Relaxed structures: F-43m ZnSe(100) on I41/a SrWO4(001)

2 cells of ZnSe(100) on 1 of SrWO4(001), with [001] along [100]; the film is strained by −4.2% and −4.2% in the plane and +4.8% along its normal. The learned potential PET-MAD placed the film on the substrate, for up to three pairs of terminations. DFT then relaxed up to 6 Å on each side of the interface, with the rest of the substrate held and the rest of the film rigid, and the same atoms of each slab alone.

The interface (28 O, 14 Se, 7 Sr, 7 W and 14 Zn atoms), relaxed in r2SCAN+rVV10:
70
Lattice="5.4062 0 0 0 5.4062 0 0 0 53.76" pbc="T T F"
O 4.549 1.18 7.015
O 0.85 4.234 7.014
W 5.401 0.002 8.015
Sr 2.697 2.704 7.966
O 1.288 0.875 8.933
O 4.111 4.533 8.932
O 4.134 1.89 9.92
O 1.267 3.517 9.921
Sr 2.701 0 10.895
W 5.404 2.703 10.883
O 0.777 1.449 11.881
O 4.627 3.958 11.882
O 3.48 1.431 12.882
O 1.926 3.975 12.882
Sr 0 0 13.87
W 2.703 2.703 13.87
O 1.431 1.926 14.858
O 3.975 3.48 14.858
O 3.975 0.777 15.842
O 1.431 4.629 15.842
W 2.703 0 16.831
Sr 0 2.703 16.831
O 1.926 1.272 17.819
O 3.48 4.134 17.819
O 4.629 1.272 18.803
O 0.777 4.134 18.803
W 0 0 19.791
Sr 2.703 2.703 19.791
O 1.272 0.777 20.78
O 4.134 4.629 20.78
O 4.137 1.929 21.773
O 1.271 3.477 21.773
W 0.002 2.702 22.762
Sr 2.705 5.405 22.753
O 0.78 1.432 23.748
O 4.633 3.973 23.748
O 3.494 1.404 24.725
O 1.922 4.003 24.731
W 2.71 2.702 25.672
Sr 0.005 5.406 25.781
O 1.4 1.932 26.608
O 4.025 3.466 26.608
Zn 0.01 2.7 28.104
Se 3.922 1.079 28.727
Se 1.506 4.319 28.726
Zn 2.714 2.699 30.14
Zn 0.012 5.402 30.312
Se 1.38 1.391 31.71
Se 4.051 4.006 31.71
Zn 0.012 2.699 33.203
Zn 2.716 5.402 33.176
Se 4.067 1.347 34.667
Se 1.364 4.05 34.667
Zn 2.715 2.699 36.146
Zn 0.012 5.402 36.146
Se 1.364 1.347 37.625
Se 4.067 4.05 37.625
Zn 0.012 2.699 39.104
Zn 2.715 5.402 39.104
Se 4.067 1.347 40.584
Se 1.364 4.05 40.584
Zn 2.715 2.699 42.063
Zn 0.012 5.402 42.063
Se 1.372 1.359 43.539
Se 4.057 4.042 43.539
Zn 0.01 2.7 45.033
Zn 2.714 5.402 45.032
Se 4.282 1.133 46.561
Se 1.152 4.265 46.56
Zn 2.715 2.697 46.726

The strained slab of F-43m ZnSe(100) alone (14 Se and 14 Zn atoms), relaxed in r2SCAN+rVV10:
28
Lattice="5.4062 0 0 0 5.4062 0 0 0 32" pbc="T T F"
Zn 0.016 2.698 6.902
Se 3.858 1.13 7.069
Se 1.584 4.261 7.068
Zn 2.718 2.695 8.595
Zn 0.016 5.399 8.597
Se 1.355 1.357 10.091
Se 4.084 4.031 10.091
Zn 0.018 2.696 11.577
Zn 2.721 5.399 11.553
Se 4.071 1.345 13.039
Se 1.368 4.048 13.039
Zn 2.72 2.697 14.518
Zn 0.017 5.4 14.518
Se 1.368 1.345 15.997
Se 4.071 4.048 15.997
Zn 0.017 2.697 17.476
Zn 2.72 5.4 17.476
Se 4.071 1.345 18.956
Se 1.368 4.048 18.956
Zn 2.72 2.697 20.435
Zn 0.017 5.4 20.435
Se 1.376 1.357 21.911
Se 4.061 4.04 21.911
Zn 0.015 2.699 23.406
Zn 2.719 5.401 23.404
Se 4.286 1.131 24.933
Se 1.156 4.263 24.932
Zn 2.72 2.695 25.098

The interface (28 O, 14 Se, 7 Sr, 7 W and 14 Zn atoms), relaxed in r2SCAN+rVV10:
70
Lattice="5.4062 0 0 0 5.4062 0 0 0 56" pbc="T T F"
O 4.549 1.18 6.673
O 0.85 4.234 6.672
Sr 2.697 2.704 7.624
W 5.401 0.002 7.673
O 1.288 0.875 8.591
O 4.111 4.533 8.589
O 4.134 1.89 9.578
O 1.267 3.517 9.579
W 5.404 2.703 10.541
Sr 2.701 0 10.552
O 0.777 1.449 11.539
O 4.627 3.958 11.54
O 3.48 1.431 12.539
O 1.926 3.975 12.539
Sr 0 0 13.528
W 2.703 2.703 13.528
O 1.431 1.926 14.516
O 3.975 3.48 14.516
O 3.975 0.777 15.5
O 1.431 4.629 15.5
W 2.703 0 16.488
Sr 0 2.703 16.488
O 1.926 1.272 17.477
O 3.48 4.134 17.477
O 4.629 1.272 18.461
O 0.777 4.134 18.461
W 0 0 19.449
Sr 2.703 2.703 19.449
O 1.272 0.777 20.438
O 4.134 4.629 20.438
O 4.161 1.92 21.43
O 1.248 3.486 21.433
W 0.002 2.702 22.438
Sr 2.706 5.405 22.409
O 0.837 1.448 23.406
O 4.594 3.97 23.408
O 3.595 1.423 24.333
O 1.852 4.009 24.378
Sr 0.007 0.006 25.348
W 2.726 2.701 25.272
O 1.566 1.844 26.287
O 3.91 3.499 26.31
Se 1.152 4.506 28.266
Zn 1.812 0.536 29.919
Zn 5.121 3.818 29.908
Se 3.52 4.87 31.341
Se 0.77 2.129 31.356
Zn 2.216 3.436 32.803
Zn 4.884 0.752 32.872
Se 3.533 2.109 34.324
Se 0.854 4.789 34.305
Zn 2.188 0.751 35.793
Zn 4.891 3.454 35.793
Se 0.837 2.102 37.272
Se 3.54 4.805 37.272
Zn 4.891 0.751 38.752
Zn 2.188 3.454 38.752
Se 3.54 2.102 40.231
Se 0.837 4.805 40.231
Zn 2.188 0.751 41.71
Zn 4.891 3.454 41.71
Se 0.837 2.102 43.189
Se 3.54 4.805 43.189
Zn 4.903 0.764 44.664
Zn 2.175 3.442 44.665
Se 3.542 2.104 46.157
Se 0.836 4.806 46.156
Zn 2.506 0.438 47.567
Zn 4.579 3.771 47.57
Se 3.536 4.802 49.321

The strained slab of F-43m ZnSe(100) alone (14 Se and 14 Zn atoms), relaxed in r2SCAN+rVV10:
28
Lattice="5.4062 0 0 0 5.4062 0 0 0 34.56" pbc="T T F"
Se 0.836 4.806 6.686
Zn 1.859 0.417 8.46
Zn 5.223 3.782 8.459
Se 0.836 2.099 9.876
Se 3.54 4.801 9.877
Zn 4.874 0.764 11.367
Zn 2.206 3.432 11.367
Se 0.837 4.8 12.831
Se 3.54 2.097 12.856
Zn 2.189 0.745 14.32
Zn 4.892 3.448 14.32
Se 0.837 2.096 15.799
Se 3.54 4.799 15.799
Zn 4.892 0.745 17.278
Zn 2.189 3.448 17.278
Se 3.54 2.096 18.758
Se 0.837 4.799 18.758
Zn 2.189 0.745 20.237
Zn 4.892 3.448 20.237
Se 0.837 2.096 21.716
Se 3.54 4.799 21.716
Zn 4.903 0.758 23.191
Zn 2.175 3.436 23.192
Se 3.542 2.098 24.683
Se 0.837 4.8 24.683
Zn 2.506 0.432 26.094
Zn 4.58 3.765 26.097
Se 3.537 4.796 27.848
